Relaxed structures: H3Fe2O3Cl

In H3Fe2O3Cl, one Fe atom in 8 (4-fold site) was replaced by Cr, Co or Cu. All runs used one cell of 36 atoms, in which the atoms and the lattice relaxed.

H3Fe2O3Cl (R-3m), spin-polarized, relaxed in r2SCAN:
{"group": "R-3m", "cell": {"a": 6.935, "c": 14.402}, "sites": [["Cl", "6c", 0, 0, 0.2825], ["Fe", "3a", 0, 0, 0], ["Fe", "9d", 0, 0.5, 0.5], ["H", "18h", 0.076, 0.538, 0.2668], ["O", "18h", 0.0659, 0.5329, 0.7647]]}

H3Fe2O3Cl (R-3m), spin-polarized, relaxed in PBEsol:
{"group": "R-3m", "cell": {"a": 6.768, "c": 14.357}, "sites": [["Cl", "6c", 0, 0, 0.2814], ["Fe", "3a", 0, 0, 0], ["Fe", "9d", 0, 0.5, 0.5], ["H", "18h", 0.084, 0.542, 0.2713], ["O", "18h", 0.0619, 0.5309, 0.7621]]}

Cr substituting for Fe (4-fold site) in H3Fe2O3Cl (R-3m), 1 in 8, spin-polarized, relaxed in r2SCAN:
{"group": "C2/m", "cell": {"a": 12.263, "b": 6.89, "c": 10.513, "beta": 114.5}, "sites": [["Cl", "4i", 0.1102, 0, 0.8207], ["Cl", "4i", 0.1211, 0.5, 0.3155], ["Cr", "2d", 0, 0.5, 0.5], ["Fe", "2a", 0, 0, 0], ["Fe", "4e", 0.25, 0.25, 0], ["Fe", "4f", 0.25, 0.25, 0.5], ["Fe", "4i", 0.247, 0, 0.2472], ["H", "4i", 0.0797, 0.5, 0.8371], ["H", "4i", 0.0799, 0, 0.3383], ["H", "8j", 0.1157, 0.1938, 0.6415], ["H", "8j", 0.119, 0.3121, 0.1427], ["O", "4i", 0.1661, 0.5, 0.8867], ["O", "4i", 0.1664, 0, 0.388], ["O", "8j", 0.1325, 0.302, 0.5938], ["O", "8j", 0.1336, 0.2037, 0.0933]]}

Cr substituting for Fe (4-fold site) in H3Fe2O3Cl (R-3m), 1 in 8, spin-polarized, relaxed in PBEsol:
{"group": "C2/m", "cell": {"a": 12.211, "b": 6.766, "c": 10.28, "beta": 114.95}, "sites": [["Cl", "4i", 0.1078, 0, 0.8195], ["Cl", "4i", 0.1159, 0.5, 0.3145], ["Cr", "2d", 0, 0.5, 0.5], ["Fe", "2a", 0, 0, 0], ["Fe", "4e", 0.25, 0.25, 0], ["Fe", "4f", 0.25, 0.25, 0.5], ["Fe", "4i", 0.2434, 0, 0.2443], ["H", "4i", 0.0753, 0, 0.3397], ["H", "4i", 0.0762, 0.5, 0.8352], ["H", "8j", 0.1161, 0.1922, 0.6484], ["H", "8j", 0.1175, 0.3183, 0.1482], ["O", "4i", 0.1638, 0, 0.3911], ["O", "4i", 0.1646, 0.5, 0.8884], ["O", "8j", 0.1334, 0.303, 0.5981], ["O", "8j", 0.1342, 0.2066, 0.0979]]}

Cr substituting for Fe (4-fold site) in H3Fe2O3Cl (R-3m), 1 in 8, spin-polarized, relaxed in HSE06:
{"group": "C2/m", "cell": {"a": 12.293, "b": 6.969, "c": 10.525, "beta": 113.57}, "sites": [["Cl", "4i", 0.1096, 0.5, 0.32], ["Cl", "4i", 0.1215, 0, 0.8149], ["Cr", "2a", 0, 0, 0], ["Fe", "2d", 0, 0.5, 0.5], ["Fe", "4e", 0.25, 0.25, 0], ["Fe", "4f", 0.25, 0.25, 0.5], ["Fe", "4i", 0.2497, 0.5, 0.7487], ["H", "4i", 0.0808, 0, 0.3438], ["H", "4i", 0.0822, 0.5, 0.8433], ["H", "8j", 0.1139, 0.3029, 0.1406], ["H", "8j", 0.1186, 0.1937, 0.6437], ["O", "4i", 0.1661, 0, 0.3897], ["O", "4i", 0.1675, 0.5, 0.8906], ["O", "8j", 0.1315, 0.1954, 0.0945], ["O", "8j", 0.134, 0.3008, 0.5953]]}

Co substituting for Fe (4-fold site) in H3Fe2O3Cl (R-3m), 1 in 8, spin-polarized, relaxed in r2SCAN:
{"group": "C2/m", "cell": {"a": 12.002, "b": 6.948, "c": 10.413, "beta": 113.18}, "sites": [["Cl", "4i", 0.1068, 0.5, 0.3252], ["Cl", "4i", 0.1072, 0, 0.8249], ["Co", "2d", 0, 0.5, 0.5], ["Fe", "2a", 0, 0, 0], ["Fe", "4e", 0.25, 0.25, 0], ["Fe", "4f", 0.25, 0.25, 0.5], ["Fe", "4i", 0.2476, 0.5, 0.7488], ["H", "4i", 0.0785, 0.5, 0.8491], ["H", "4i", 0.0796, 0, 0.3466], ["H", "8j", 0.1107, 0.1973, 0.6465], ["H", "8j", 0.1159, 0.3045, 0.1523], ["O", "4i", 0.1655, 0.5, 0.8992], ["O", "4i", 0.1664, 0, 0.3985], ["O", "8j", 0.1343, 0.3016, 0.6012], ["O", "8j", 0.1359, 0.1998, 0.104]]}

Co substituting for Fe (4-fold site) in H3Fe2O3Cl (R-3m), 1 in 8, spin-polarized, relaxed in PBEsol:
{"group": "C2/m", "cell": {"a": 11.741, "b": 6.792, "c": 10.273, "beta": 112.42}, "sites": [["Cl", "4i", 0.1087, 0, 0.828], ["Cl", "4i", 0.1093, 0.5, 0.327], ["Co", "2a", 0, 0, 0], ["Fe", "2d", 0, 0.5, 0.5], ["Fe", "4e", 0.25, 0.25, 0], ["Fe", "4f", 0.25, 0.25, 0.5], ["Fe", "4i", 0.2457, 0, 0.2442], ["H", "4i", 0.0721, 0, 0.3429], ["H", "4i", 0.0721, 0.5, 0.8417], ["H", "8j", 0.112, 0.3129, 0.1525], ["H", "8j", 0.1162, 0.1901, 0.659], ["O", "4i", 0.1617, 0.5, 0.8937], ["O", "4i", 0.1619, 0, 0.3929], ["O", "8j", 0.1339, 0.2042, 0.1037], ["O", "8j", 0.1356, 0.2988, 0.608]]}

Co substituting for Fe (4-fold site) in H3Fe2O3Cl (R-3m), 1 in 8, spin-polarized, relaxed in HSE06:
{"group": "C2/m", "cell": {"a": 12.119, "b": 6.987, "c": 10.517, "beta": 113.25}, "sites": [["Cl", "4i", 0.1053, 0.5, 0.3241], ["Cl", "4i", 0.1055, 0, 0.8229], ["Co", "2d", 0, 0.5, 0.5], ["Fe", "2a", 0, 0, 0], ["Fe", "4e", 0.25, 0.25, 0], ["Fe", "4f", 0.25, 0.25, 0.5], ["Fe", "4i", 0.2495, 0.5, 0.7499], ["H", "4i", 0.0818, 0.5, 0.8518], ["H", "4i", 0.082, 0, 0.3516], ["H", "8j", 0.1108, 0.2003, 0.6454], ["H", "8j", 0.1152, 0.3035, 0.1495], ["O", "4i", 0.1677, 0.5, 0.9008], ["O", "4i", 0.1679, 0, 0.401], ["O", "8j", 0.1336, 0.3046, 0.601], ["O", "8j", 0.1356, 0.1989, 0.1031]]}

Cu substituting for Fe (4-fold site) in H3Fe2O3Cl (R-3m), 1 in 8, spin-polarized, relaxed in r2SCAN:
{"group": "C2/m", "cell": {"a": 12.181, "b": 6.873, "c": 10.488, "beta": 114.66}, "sites": [["Cl", "4i", 0.1067, 0, 0.8239], ["Cl", "4i", 0.1156, 0.5, 0.317], ["Cu", "2d", 0, 0.5, 0.5], ["Fe", "2a", 0, 0, 0], ["Fe", "4e", 0.25, 0.25, 0], ["Fe", "4f", 0.25, 0.25, 0.5], ["Fe", "4i", 0.2474, 0.5, 0.7484], ["H", "4i", 0.0776, 0.5, 0.8433], ["H", "4i", 0.079, 0, 0.3412], ["H", "8j", 0.1126, 0.1927, 0.6405], ["H", "8j", 0.1195, 0.3078, 0.1499], ["O", "4i", 0.1647, 0.5, 0.8939], ["O", "4i", 0.1658, 0, 0.394], ["O", "8j", 0.1366, 0.2003, 0.1013], ["O", "8j", 0.1372, 0.3006, 0.5995]]}

Cu substituting for Fe (4-fold site) in H3Fe2O3Cl (R-3m), 1 in 8, spin-polarized, relaxed in PBEsol:
{"group": "C2/m", "cell": {"a": 12.104, "b": 6.751, "c": 10.285, "beta": 114.36}, "sites": [["Cl", "4i", 0.1088, 0.5, 0.3232], ["Cl", "4i", 0.1157, 0, 0.8153], ["Cu", "2a", 0, 0, 0], ["Fe", "2d", 0, 0.5, 0.5], ["Fe", "4e", 0.25, 0.25, 0], ["Fe", "4f", 0.25, 0.25, 0.5], ["Fe", "4i", 0.2494, 0, 0.2503], ["H", "4i", 0.0733, 0, 0.336], ["H", "4i", 0.0741, 0.5, 0.8369], ["H", "8j", 0.1146, 0.3116, 0.144], ["H", "8j", 0.1199, 0.1859, 0.6535], ["O", "4i", 0.162, 0, 0.3888], ["O", "4i", 0.1626, 0.5, 0.8894], ["O", "8j", 0.1357, 0.2969, 0.6013], ["O", "8j", 0.1371, 0.2002, 0.0988]]}

Cu substituting for Fe (4-fold site) in H3Fe2O3Cl (R-3m), 1 in 8, spin-polarized, relaxed in HSE06:
{"group": "C2/m", "cell": {"a": 12.319, "b": 6.894, "c": 10.678, "beta": 115.59}, "sites": [["Cl", "4i", 0.1032, 0.5, 0.3196], ["Cl", "4i", 0.116, 0, 0.8141], ["Cu", "2a", 0, 0, 0], ["Fe", "2d", 0, 0.5, 0.5], ["Fe", "4e", 0.25, 0.25, 0], ["Fe", "4f", 0.25, 0.25, 0.5], ["Fe", "4i", 0.2465, 0, 0.2507], ["H", "4i", 0.0793, 0, 0.3475], ["H", "4i", 0.0841, 0.5, 0.8429], ["H", "8j", 0.1042, 0.2994, 0.1333], ["H", "8j", 0.1204, 0.1922, 0.6464], ["O", "4i", 0.1659, 0, 0.3959], ["O", "4i", 0.1705, 0.5, 0.8951], ["O", "8j", 0.1289, 0.1923, 0.094], ["O", "8j", 0.1375, 0.3, 0.6002]]}
